Relaxed surfaces of CaEu2Ag2 (R-3)

Miller indices refer to the conventional cell with roughly a = 9.4 Å, c = 18.0 Å. A slab's termination, or an adsorbate's site, needn't be the most stable one. Unless it was free, the lattice is the bulk crystal's, which may come from another functional.

A (10-11) slab with N added as an adsorbate (Ag6Ca3Eu6N, net moment 42.7 μB), relaxed in RPBE with the first 8 atoms held:
16
Lattice="8.2875 0 0 -2.6398 7.8558 0 0 0 21.7313" pbc="T T F"
Ag 6.573 2.158 6.551
Eu 1.558 7.765 6.742
Eu 4.129 4.286 7.13
Ca -2.538 7.814 8.041
Eu 0.131 4.262 8.393
Ag 2.566 1.925 8.628
Ag 2.98 6.442 9.297
Ca 5.648 1.898 9.616
Ag 5.614 5.145 9.819
Ag 0.418 1.995 10.581
Eu 0.171 7.416 11.078
Ca 2.92 3.84 11.163
N -1.506 6.328 12.135
Eu 4.79 7.325 12.161
Eu -1.207 4.174 12.56
Ag 4.812 1.734 12.707
